Relaxed structures from a DFT study of a C dangling bond (backed by three Si) near the interface of SiO2 on the polar faces of 4H-SiC (model 3)

They can include metastable forms and reference structures, such as a clean host or a free molecule. Learned potentials proposed many of the starting structures, and made any amorphous part.

A reaction's end (C91H8O62Si119), relaxed in HSE06:
280
Lattice="11.0972 0 0 -0.4268 11.089 0 -0.2774 0.1456 26.3739" pbc="T T T"
C 4.114 4.495 0.612
C 3.27 7.485 0.594
C 8.029 0.79 0.681
C 5.025 1.527 0.709
C 10.125 3.014 0.739
C 7.129 3.766 0.685
C 5.504 9.646 0.687
C 0.034 0.056 0.757
C 1.952 2.183 0.755
C 1.149 5.222 0.754
C 9.291 5.97 0.799
C 6.308 6.711 0.77
C 0.329 8.174 0.8
C 8.509 8.981 0.822
C 2.408 10.413 0.839
Si 3.709 2.751 1.245
Si 9.768 1.266 1.285
Si 6.733 2.029 1.318
Si 0.722 3.498 1.347
Si 8.844 4.245 1.329
Si 5.842 4.982 1.31
Si 2.861 5.741 1.272
Si 5.007 7.942 1.309
Si 4.183 10.885 1.29
Si -0.11 6.457 1.376
Si 8.024 7.206 1.357
Si 2.026 8.66 1.38
Si 10.226 9.447 1.415
Si 7.172 10.183 1.375
Si 1.622 0.545 1.629
C 9.726 1.276 3.206
C 6.724 2.022 3.204
C 3.719 2.761 3.17
C 0.744 3.499 3.237
C 8.851 4.237 3.221
C 5.855 4.98 3.199
C 2.881 5.731 3.182
C 8.013 7.217 3.238
C 5.005 7.942 3.203
C 7.163 10.163 3.245
C 4.165 10.888 3.203
C -0.101 6.46 3.257
C 2.037 8.667 3.265
C 10.174 9.427 3.29
C 1.611 0.544 3.418
Si 8.436 2.509 3.84
Si 5.433 3.256 3.822
Si 2.455 4.002 3.832
Si 7.572 5.475 3.841
Si 4.58 6.216 3.835
Si 6.298 0.298 3.85
Si 3.342 1.048 3.889
Si 0.308 1.794 3.911
Si 10.562 4.736 3.864
Si 1.608 6.944 3.874
Si 9.723 7.697 3.884
Si 6.719 8.432 3.852
Si 3.74 9.169 3.865
Si 0.765 9.886 3.949
Si 8.876 10.653 3.877
C 6.299 0.294 5.742
C 8.435 2.512 5.737
C 5.44 3.256 5.72
C 2.461 4.001 5.734
C 7.576 5.475 5.735
C 4.585 6.216 5.73
C 6.719 8.428 5.744
C 3.328 1.045 5.774
C 0.319 1.788 5.788
C 10.571 4.74 5.756
C 1.61 6.951 5.765
C 9.718 7.695 5.772
C 3.738 9.173 5.758
C 0.76 9.901 5.821
C 8.867 10.647 5.766
Si 6.722 2.022 6.349
Si 5.864 4.984 6.349
Si 1.61 0.553 6.405
Si 9.711 1.284 6.384
Si 3.74 2.774 6.369
Si 0.757 3.514 6.386
Si 8.862 4.243 6.356
Si 2.886 5.721 6.375
Si -0.097 6.465 6.389
Si 8.006 7.2 6.367
Si 5.012 7.936 6.372
Si 2.04 8.669 6.411
Si 10.142 9.415 6.413
Si 7.155 10.148 6.371
Si 4.17 10.894 6.384
C 6.72 2.018 8.23
C 3.733 2.772 8.249
C 8.871 4.248 8.236
C 5.862 4.985 8.233
C 8.013 7.202 8.249
C 1.605 0.554 8.297
C 9.716 1.28 8.257
C 0.762 3.514 8.273
C 2.882 5.724 8.264
C -0.09 6.475 8.277
C 5.009 7.933 8.258
C 2.035 8.674 8.299
C 10.145 9.419 8.302
C 7.157 10.139 8.257
C 4.162 10.891 8.264
Si 7.156 3.753 8.831
Si 10.989 0.058 8.93
Si 8.008 0.781 8.859
Si 5.003 1.536 8.869
Si 2.04 2.283 8.918
Si 10.146 3.003 8.872
Si 4.152 4.489 8.885
Si 1.18 5.239 8.911
Si 9.299 5.979 8.878
Si 6.308 6.712 8.864
Si 3.306 7.438 8.921
Si 0.329 8.196 8.945
Si 8.443 8.915 8.919
Si 5.444 9.657 8.882
Si 2.457 10.402 8.916
C 8.002 0.769 10.729
C 10.148 2.993 10.749
C 7.161 3.755 10.692
C 6.317 6.716 10.74
C 10.982 0.066 10.838
C 4.992 1.535 10.75
C 2.044 2.29 10.824
C 4.143 4.49 10.776
C 1.175 5.243 10.809
C 9.318 5.984 10.76
C 3.297 7.434 10.829
C 8.455 8.905 10.83
C 5.442 9.65 10.765
C 2.454 10.407 10.809
C 0.336 8.211 10.863
Si 6.721 2.022 11.273
Si 8.88 4.248 11.301
Si 5.873 4.986 11.296
Si 1.605 0.561 11.434
Si 9.665 1.294 11.422
Si 0.738 3.518 11.406
Si 8.023 7.158 11.43
Si 5.023 7.919 11.384
Si 7.154 10.138 11.38
Si 4.171 10.892 11.386
Si 3.76 2.78 11.464
Si 2.871 5.704 11.472
Si -0.087 6.48 11.459
Si 2.049 8.699 11.489
Si 10.149 9.439 11.511
C 6.715 2.001 13.081
C 8.908 4.26 13.121
C 5.856 4.992 13.11
C 1.606 0.597 13.316
C 9.609 1.307 13.346
C 0.708 3.526 13.285
C 5.029 7.884 13.256
C 7.141 10.113 13.253
C 4.192 10.888 13.269
C 3.796 2.788 13.442
C 2.864 5.682 13.43
C -0.061 6.494 13.377
C 8.028 7.109 13.354
C 2.083 8.729 13.424
C 10.155 9.467 13.47
Si 6.326 0.338 13.763
Si 0.238 1.803 13.833
Si 8.281 2.661 13.844
Si 6.742 8.354 13.831
Si 3.361 1.03 13.911
Si 5.65 3.306 13.874
Si 10.513 4.768 13.881
Si 7.536 5.268 13.865
Si 4.633 6.142 13.854
Si 2.388 3.919 14.031
Si 1.651 7.004 14.031
Si 9.714 7.689 14.005
Si 3.859 9.166 13.955
Si 8.778 10.666 13.988
Si 0.808 10.001 14.061
C 7.163 3.735 15.087
O 6.456 0.562 15.378
O 0.088 1.877 15.443
O 3.422 0.848 15.533
O 10.207 4.841 15.512
O 4.857 5.937 15.464
H 9.695 7.66 15.486
O 6.712 8.251 15.455
O 4.236 9.143 15.584
O 8.46 10.68 15.622
O 2.049 3.641 15.662
O 1.771 7.207 15.668
O 1.013 10.255 15.705
H 7.168 3.729 16.171
Si 7.114 11.101 16.441
Si 1.012 2.657 16.507
Si 5.558 8.741 16.477
Si 2.395 0.177 16.586
Si 10.516 4.893 17.096
Si 4.713 6.045 17.059
Si 1.866 6.766 17.222
O 1.702 1.458 17.323
O 6.305 9.947 17.261
O 7.915 1.192 17.458
O 0.006 3.44 17.5
O 0.593 5.881 17.492
O 3.179 5.884 17.477
O 5.221 7.529 17.489
O 5.505 4.856 17.787
O 2.715 10.544 17.809
O 9.333 5.5 18.026
O 1.831 7.854 18.416
Si 7.609 1.66 18.951
O 7.042 3.17 18.989
Si 5.735 4.098 19.192
Si 9.631 6.279 19.445
O 10.52 7.651 19.43
Si 2.585 10.539 19.421
O 4.479 3.174 19.626
O 6.535 0.681 19.679
Si 0.921 8.222 19.718
O 9.001 1.593 19.774
O 1.166 9.832 19.835
O 3.837 9.624 19.914
O 8.181 6.7 19.997
O 3.069 0.945 20.059
O 6.005 5.216 20.322
O 10.408 5.184 20.368
O 5.877 7.866 20.509
Si 3.854 2.184 20.756
Si 6.781 6.556 20.776
Si 4.781 8.938 21.033
O 1.372 7.63 21.169
Si 6.285 0.602 21.289
Si 9.061 1.675 21.381
O 5.032 1.541 21.663
O 2.936 3.059 21.749
O 5.592 10.161 21.738
O 9.443 3.167 21.814
Si 10.362 4.486 21.821
O 10.119 0.638 22.009
O 7.607 1.239 21.971
O 3.819 8.141 22.044
O 2.802 5.707 22.096
Si 2.479 7.283 22.299
O 0.707 4.147 22.431
O 7.121 6.378 22.352
Si 2.306 4.26 22.62
O 9.639 5.526 22.8
O 8.762 9.625 23.279
Si 8.249 5.986 23.428
Si 9.502 11.055 23.457
O 2.031 7.6 23.861
O -0.127 11.044 24.127
O 2.708 4.191 24.203
O 8.661 7.268 24.3
Si 8.069 8.733 24.436
O 9.017 0.818 24.472
O 7.74 4.918 24.497
O 6.463 8.63 24.538
O 5.268 4.114 24.625
O 7.147 2.432 24.677
O 3.971 9.104 24.698
O 5.952 11.108 24.685
O 4.078 6.398 24.771
Si 3.911 4.817 25.116
Si 3.175 7.728 25.057
Si 7.587 0.992 25.203
Si 6.75 3.875 25.206
Si 5.389 9.675 25.207
Si 0.82 0.401 25.578
O 1.362 1.97 25.73
O 8.553 9.408 25.812
O 1.741 10.559 25.806
H 4.755 1.655 25.986
H 9.883 3.182 26.016
H 0.817 5.359 26.03
H 6.049 6.858 26.05
H 9.043 6.137 26.085
H 0.05 8.331 26.078

A reaction's end (C91H8O62Si119), relaxed in HSE06:
280
Lattice="11.0972 0 0 -0.4268 11.089 0 -0.2774 0.1456 26.3739" pbc="T T T"
H 8.718 6.456 0.039
C 4.124 4.496 0.608
C 9.425 5.833 0.627
C 3.27 7.478 0.592
C 8.029 0.792 0.686
C 5.024 1.524 0.711
C 7.123 3.766 0.685
C 5.507 9.642 0.686
C 0.036 0.049 0.757
C 1.957 2.182 0.758
C 10.133 2.994 0.751
C 1.164 5.215 0.766
C 6.295 6.712 0.763
C 0.335 8.182 0.791
C 8.507 8.985 0.821
C 2.411 10.412 0.838
Si 3.717 2.758 1.243
Si 9.77 1.25 1.292
Si 6.726 2.03 1.32
Si 8.825 4.19 1.33
Si 5.856 5.033 1.288
Si 2.88 5.737 1.273
Si 5.032 7.91 1.279
Si 4.188 10.88 1.288
Si 0.73 3.491 1.357
Si -0.067 6.475 1.373
Si 7.809 7.332 1.396
Si 2.04 8.659 1.377
Si 10.229 9.447 1.415
Si 7.155 10.198 1.382
Si 1.627 0.542 1.63
C 9.727 1.271 3.21
C 6.723 2.019 3.207
C 3.719 2.76 3.17
C 0.746 3.496 3.241
C 8.851 4.237 3.212
C 5.851 4.969 3.2
C 2.886 5.729 3.184
C -0.101 6.459 3.245
C 8.04 7.204 3.228
C 4.995 7.946 3.205
C 7.162 10.159 3.249
C 4.164 10.887 3.204
C 2.036 8.666 3.263
C 10.175 9.426 3.287
C 1.612 0.542 3.418
Si 8.434 2.503 3.841
Si 5.432 3.256 3.823
Si 2.461 4.001 3.833
Si 7.561 5.463 3.833
Si 4.587 6.216 3.831
Si 6.294 0.296 3.854
Si 3.344 1.048 3.889
Si 0.31 1.79 3.914
Si 10.564 4.733 3.86
Si 1.616 6.943 3.87
Si 9.736 7.699 3.882
Si 6.704 8.431 3.852
Si 3.74 9.167 3.867
Si 0.768 9.885 3.948
Si 8.876 10.649 3.88
C 6.3 0.29 5.744
C 8.436 2.511 5.735
C 5.441 3.251 5.723
C 2.462 3.999 5.734
C 7.578 5.473 5.729
C 4.586 6.214 5.73
C 6.723 8.422 5.74
C 3.329 1.044 5.774
C 0.32 1.786 5.789
C 10.571 4.739 5.751
C 1.61 6.949 5.761
C 9.722 7.694 5.769
C 3.737 9.173 5.761
C 0.76 9.899 5.819
C 8.869 10.644 5.767
Si 5.864 4.981 6.346
Si 1.611 0.552 6.406
Si 9.713 1.283 6.384
Si 6.721 2.02 6.35
Si 3.741 2.772 6.37
Si 0.758 3.513 6.384
Si 8.863 4.242 6.354
Si 2.888 5.719 6.374
Si -0.094 6.463 6.388
Si 8.01 7.196 6.365
Si 5.011 7.933 6.37
Si 2.041 8.668 6.411
Si 10.144 9.413 6.414
Si 7.156 10.146 6.37
Si 4.17 10.892 6.386
C 6.722 2.016 8.231
C 3.733 2.771 8.25
C 8.873 4.247 8.234
C 5.864 4.984 8.232
C 8.015 7.201 8.246
C 1.606 0.553 8.297
C 9.717 1.278 8.257
C 0.762 3.513 8.271
C 2.883 5.723 8.263
C -0.089 6.474 8.276
C 5.011 7.932 8.257
C 2.036 8.673 8.298
C 10.146 9.418 8.302
C 7.157 10.137 8.255
C 4.163 10.89 8.265
Si 7.157 3.752 8.83
Si 10.99 0.056 8.929
Si 8.009 0.779 8.859
Si 5.004 1.535 8.87
Si 2.041 2.282 8.918
Si 10.147 3.002 8.871
Si 4.153 4.488 8.884
Si 1.182 5.238 8.911
Si 9.301 5.978 8.877
Si 6.309 6.71 8.863
Si 3.308 7.437 8.92
Si 0.331 8.194 8.945
Si 8.444 8.913 8.918
Si 5.445 9.655 8.882
Si 2.458 10.401 8.916
C 8.003 0.768 10.728
C 10.149 2.992 10.747
C 7.162 3.754 10.691
C 6.318 6.715 10.738
C -0.114 0.066 10.837
C 4.993 1.535 10.75
C 2.045 2.29 10.823
C 4.144 4.49 10.775
C 1.176 5.243 10.807
C 9.319 5.984 10.759
C 3.299 7.433 10.828
C 8.456 8.904 10.829
C 5.443 9.649 10.765
C 2.455 10.407 10.808
C 0.337 8.21 10.862
Si 6.722 2.021 11.273
Si 8.881 4.247 11.301
Si 5.874 4.986 11.296
Si 1.606 0.561 11.434
Si 9.666 1.293 11.421
Si 0.738 3.517 11.406
Si 8.024 7.157 11.43
Si 5.024 7.918 11.384
Si 7.155 10.138 11.38
Si 4.173 10.892 11.386
Si 3.761 2.78 11.464
Si 2.872 5.703 11.471
Si -0.086 6.479 11.459
Si 2.051 8.698 11.489
Si 10.15 9.438 11.511
C 6.717 2.001 13.08
C 8.909 4.26 13.12
C 5.856 4.992 13.109
C 1.607 0.596 13.315
C 9.61 1.307 13.345
C 0.709 3.526 13.284
C 5.03 7.884 13.255
C 7.142 10.113 13.253
C 4.193 10.889 13.269
C 3.797 2.788 13.441
C 2.865 5.682 13.429
C -0.06 6.494 13.377
C 8.029 7.109 13.353
C 2.084 8.729 13.422
C 10.156 9.467 13.469
Si 6.328 0.338 13.764
Si 0.239 1.803 13.832
Si 8.282 2.661 13.844
Si 6.743 8.354 13.831
Si 3.362 1.029 13.91
Si 5.651 3.306 13.873
Si 10.513 4.767 13.882
Si 7.537 5.268 13.865
Si 4.634 6.143 13.854
Si 2.389 3.919 14.031
Si 1.652 7.004 14.03
Si 9.715 7.689 14.004
Si 3.86 9.166 13.954
Si 8.779 10.667 13.988
Si 0.809 10.001 14.06
C 7.164 3.735 15.086
O 6.46 0.565 15.378
O 0.089 1.878 15.442
O 3.422 0.847 15.532
O 10.205 4.84 15.512
O 4.857 5.938 15.463
H 9.696 7.66 15.486
O 6.713 8.252 15.454
O 4.238 9.145 15.582
O 8.462 10.682 15.621
O 2.049 3.641 15.66
O 1.77 7.209 15.666
O 1.014 10.255 15.703
H 7.166 3.729 16.171
Si 7.117 11.104 16.443
Si 1.012 2.657 16.506
Si 5.559 8.744 16.476
Si 2.396 0.177 16.585
Si 10.515 4.893 17.097
Si 4.712 6.049 17.059
Si 1.863 6.769 17.221
O 1.702 1.457 17.321
O 6.307 9.949 17.26
O 7.92 1.191 17.464
O 0.006 3.44 17.499
O 0.592 5.881 17.488
O 3.178 5.888 17.474
O 5.221 7.532 17.488
O 5.504 4.861 17.788
O 2.715 10.543 17.808
O 9.333 5.497 18.03
O 1.827 7.856 18.416
Si 7.607 1.665 18.954
O 7.036 3.173 18.986
Si 5.73 4.102 19.193
Si 9.627 6.279 19.449
O 10.517 7.65 19.428
Si 2.582 10.539 19.421
O 4.473 3.179 19.623
O 6.535 0.684 19.681
Si 0.917 8.224 19.719
O 8.996 1.61 19.785
O 1.161 9.834 19.831
O 3.832 9.624 19.916
O 8.176 6.703 19.995
O 3.065 0.947 20.054
O 6.002 5.218 20.326
O 10.4 5.187 20.378
O 5.873 7.867 20.517
Si 3.845 2.188 20.753
Si 6.778 6.558 20.781
Si 4.775 8.939 21.038
O 1.365 7.635 21.17
Si 6.277 0.607 21.29
Si 9.05 1.689 21.392
O 5.023 1.547 21.66
O 2.923 3.063 21.741
O 5.583 10.167 21.738
O 9.427 3.181 21.833
Si 10.356 4.495 21.835
O 10.108 0.648 22.015
O 7.596 1.247 21.976
O 3.81 8.141 22.046
O 2.783 5.709 22.101
Si 2.467 7.287 22.306
O 0.698 4.143 22.444
O 7.127 6.379 22.355
Si 2.3 4.258 22.626
O 9.648 5.55 22.813
O 8.79 9.609 23.285
Si 8.247 5.989 23.439
Si 9.499 11.053 23.458
O 2.015 7.616 23.863
O -0.129 11.057 24.127
O 2.713 4.176 24.204
O 8.639 7.263 24.338
O 6.443 8.669 24.448
Si 8.043 8.733 24.422
O 9.003 0.798 24.476
O 7.767 4.896 24.493
O 5.272 4.116 24.615
O 7.15 2.435 24.689
O 4.049 6.393 24.737
O 3.954 9.109 24.707
O 5.923 11.123 24.704
Si 3.918 4.823 25.111
Si 3.174 7.723 25.055
Si 7.574 0.99 25.206
Si 6.748 3.884 25.206
Si 5.384 9.666 25.199
Si 0.822 0.406 25.577
O 1.357 1.976 25.733
O 8.496 9.41 25.814
O 1.741 10.565 25.806
H 4.757 1.653 25.987
H 9.881 3.157 26.027
H 0.842 5.355 26.041
H 9.567 5.612 26.053
H 0.062 8.34 26.069

A reaction's end (C91H8O62Si119), relaxed in r2SCAN:
280
Lattice="11.0972 0 0 -0.4268 11.089 0 -0.2774 0.1456 26.3739" pbc="T T T"
C 4.094 4.511 0.588
C 3.273 7.491 0.576
C 0.053 0.044 0.739
C 8.063 0.748 0.663
C 5.045 1.526 0.69
C 1.986 2.18 0.747
C 10.178 2.987 0.709
C 7.226 3.679 0.7
C 1.144 5.221 0.737
C 6.311 6.755 0.711
C 5.518 9.655 0.661
C 9.3 5.963 0.777
C 0.34 8.172 0.782
C 8.516 8.963 0.808
C 2.425 10.409 0.831
Si 3.734 2.753 1.235
Si 9.794 1.246 1.268
Si 6.766 1.93 1.305
Si 0.757 3.491 1.331
Si 8.949 4.233 1.308
Si 5.678 5.232 1.28
Si 2.838 5.765 1.257
Si 7.98 7.183 1.297
Si 5.046 7.935 1.257
Si 4.198 10.877 1.272
Si -0.111 6.463 1.361
Si 2.036 8.658 1.365
Si 10.229 9.435 1.394
Si 7.185 10.154 1.363
Si 1.638 0.539 1.613
H 6.818 4.041 1.664
C 9.738 1.272 3.192
C 6.733 2.015 3.188
C 3.724 2.762 3.158
C 0.753 3.498 3.223
C 8.864 4.233 3.198
C 5.844 4.981 3.173
C 2.881 5.737 3.17
C -0.096 6.461 3.245
C 8.025 7.22 3.213
C 5.002 7.957 3.19
C 7.168 10.16 3.235
C 4.171 10.891 3.191
C 2.04 8.669 3.255
C 10.18 9.424 3.274
C 1.619 0.542 3.403
Si 6.303 0.289 3.846
Si 8.449 2.504 3.828
Si 5.432 3.253 3.809
Si 2.462 4.006 3.823
Si 7.58 5.49 3.815
Si 4.576 6.238 3.83
Si 6.722 8.425 3.836
Si 3.347 1.046 3.879
Si 0.318 1.791 3.901
Si 10.573 4.739 3.857
Si 1.608 6.95 3.867
Si 9.722 7.696 3.87
Si 3.745 9.171 3.856
Si 0.768 9.885 3.938
Si 8.882 10.647 3.865
C 6.303 0.292 5.738
C 8.44 2.511 5.726
C 5.446 3.255 5.71
C 2.466 4.002 5.727
C 10.575 4.739 5.749
C 7.579 5.473 5.717
C 4.588 6.218 5.725
C 6.723 8.426 5.736
C 3.332 1.046 5.766
C 0.324 1.788 5.781
C 1.613 6.952 5.76
C 9.723 7.695 5.765
C 3.739 9.176 5.756
C 0.762 9.901 5.813
C 8.872 10.646 5.759
Si 6.727 2.021 6.345
Si 8.865 4.243 6.35
Si 5.869 4.984 6.341
Si 1.613 0.552 6.402
Si 9.716 1.283 6.38
Si 3.744 2.774 6.365
Si 0.761 3.514 6.382
Si 2.889 5.722 6.373
Si -0.094 6.466 6.387
Si 8.01 7.2 6.36
Si 5.016 7.94 6.368
Si 2.043 8.671 6.409
Si 10.146 9.414 6.409
Si 7.159 10.146 6.367
Si 4.173 10.894 6.383
C 6.723 2.019 8.229
C 3.736 2.773 8.248
C 8.873 4.248 8.233
C 5.865 4.985 8.23
C 8.015 7.201 8.247
C 1.607 0.554 8.296
C 9.718 1.28 8.256
C 0.764 3.513 8.272
C 2.885 5.724 8.265
C -0.088 6.474 8.278
C 5.012 7.933 8.258
C 2.037 8.675 8.299
C 10.147 9.419 8.301
C 7.159 10.139 8.256
C 4.165 10.892 8.264
Si 7.158 3.753 8.834
Si 10.991 0.057 8.931
Si 8.01 0.781 8.862
Si 5.006 1.536 8.872
Si 2.043 2.283 8.919
Si 10.148 3.003 8.874
Si 4.155 4.489 8.887
Si 1.182 5.239 8.914
Si 9.301 5.979 8.881
Si 6.31 6.712 8.867
Si 3.308 7.439 8.923
Si 0.331 8.195 8.947
Si 8.445 8.914 8.919
Si 5.447 9.657 8.885
Si 2.459 10.402 8.918
C 8.003 0.77 10.735
C 7.161 3.755 10.699
C 6.317 6.715 10.747
C -0.114 0.065 10.843
C 4.995 1.536 10.756
C 2.045 2.289 10.828
C 10.148 2.994 10.755
C 4.146 4.49 10.782
C 1.176 5.243 10.815
C 9.317 5.983 10.768
C 3.299 7.434 10.834
C 8.455 8.905 10.835
C 5.443 9.65 10.771
C 2.454 10.407 10.813
C 0.336 8.21 10.869
Si 6.722 2.022 11.286
Si 8.88 4.247 11.314
Si 5.874 4.986 11.311
Si 1.606 0.56 11.443
Si 9.667 1.294 11.429
Si 0.739 3.517 11.416
Si 8.023 7.159 11.44
Si 5.023 7.92 11.395
Si 7.154 10.139 11.391
Si 4.171 10.892 11.393
Si 3.761 2.781 11.47
Si 2.872 5.703 11.478
Si -0.087 6.479 11.468
Si 2.049 8.698 11.496
Si 10.148 9.438 11.519
C 6.716 2.002 13.097
C 8.905 4.259 13.137
C 5.856 4.992 13.128
C 1.606 0.593 13.327
C 0.708 3.523 13.297
C 5.028 7.886 13.269
C 7.139 10.115 13.266
C 4.189 10.888 13.277
C 9.613 1.304 13.356
C 2.865 5.682 13.44
C -0.063 6.491 13.39
C 8.027 7.115 13.369
C 2.08 8.727 13.433
C 3.792 2.787 13.451
C 10.153 9.465 13.485
Si 6.321 0.338 13.775
Si 0.239 1.8 13.848
Si 3.361 1.029 13.921
Si 8.283 2.658 13.865
Si 5.647 3.305 13.896
Si 10.511 4.764 13.895
Si 7.536 5.27 13.888
Si 4.632 6.145 13.869
Si 6.739 8.357 13.851
Si 2.388 3.92 14.048
Si 1.65 7.001 14.042
Si 9.714 7.688 14.023
Si 3.854 9.166 13.968
Si 8.776 10.667 14.005
Si 0.806 9.998 14.074
C 7.163 3.733 15.115
O 6.437 0.556 15.392
O 3.424 0.851 15.545
O 0.091 1.87 15.462
O 10.205 4.829 15.526
O 4.851 5.946 15.482
H 9.7 7.655 15.507
O 6.701 8.258 15.478
O 4.222 9.149 15.602
O 8.452 10.687 15.64
O 2.049 3.642 15.683
O 1.773 7.201 15.68
O 1.016 10.248 15.721
H 7.168 3.726 16.2
Si 1.014 2.651 16.529
Si 5.543 8.75 16.501
Si 7.1 11.108 16.458
Si 2.403 0.172 16.6
Si 10.508 4.883 17.113
Si 4.707 6.049 17.079
Si 1.861 6.758 17.235
O 1.707 1.45 17.345
O 6.293 9.955 17.287
O 7.89 1.212 17.465
O 0.003 3.431 17.523
O 0.583 5.877 17.506
O 3.172 5.87 17.497
O 5.204 7.537 17.515
O 5.513 4.865 17.802
O 2.734 10.534 17.813
O 9.318 5.485 18.04
O 1.826 7.856 18.422
Si 7.589 1.665 18.965
O 7.036 3.182 19.025
Si 5.721 4.105 19.211
O 10.502 7.651 19.422
Si 2.583 10.529 19.426
Si 9.621 6.271 19.457
O 4.461 3.174 19.623
O 6.515 0.681 19.693
Si 0.903 8.227 19.716
O 8.987 1.59 19.78
O 1.15 9.839 19.825
O 3.826 9.605 19.924
O 8.171 6.676 20.024
O 3.071 0.935 20.066
O 5.969 5.221 20.351
O 10.418 5.186 20.379
O 5.884 7.876 20.525
Si 3.844 2.184 20.76
Si 6.767 6.552 20.803
Si 4.769 8.929 21.051
O 1.345 7.641 21.171
Si 6.268 0.601 21.308
Si 9.044 1.685 21.386
O 5.026 1.561 21.681
O 2.91 3.054 21.744
O 9.381 3.19 21.816
Si 10.337 4.485 21.833
O 5.559 10.165 21.763
O 10.136 0.672 21.998
O 7.6 1.223 21.99
O 3.808 8.111 22.048
O 2.744 5.699 22.1
Si 2.446 7.282 22.305
O 7.1 6.372 22.382
O 0.669 4.105 22.455
Si 2.271 4.244 22.624
O 9.629 5.538 22.812
O 8.773 9.641 23.249
Si 9.514 11.067 23.437
Si 8.244 6.005 23.452
O 1.996 7.629 23.859
O -0.114 11.043 24.107
O 2.693 4.168 24.204
O 8.679 7.292 24.303
O 9.029 0.846 24.446
O 6.457 8.665 24.434
Si 8.061 8.752 24.405
O 7.751 4.936 24.536
O 5.254 4.112 24.633
O 7.164 2.462 24.742
O 4.035 6.401 24.706
O 3.964 9.119 24.679
O 5.946 11.132 24.669
Si 3.167 7.742 25.04
Si 3.892 4.838 25.089
Si 7.601 0.988 25.189
Si 6.731 3.914 25.213
Si 5.398 9.672 25.173
Si 0.839 0.392 25.558
O 1.385 1.965 25.704
O 8.523 9.45 25.781
O 1.758 10.544 25.78
H 4.771 1.647 25.965
H 9.936 3.159 25.985
H 0.814 5.362 26.012
H 9.07 6.127 26.063
H 0.061 8.326 26.058
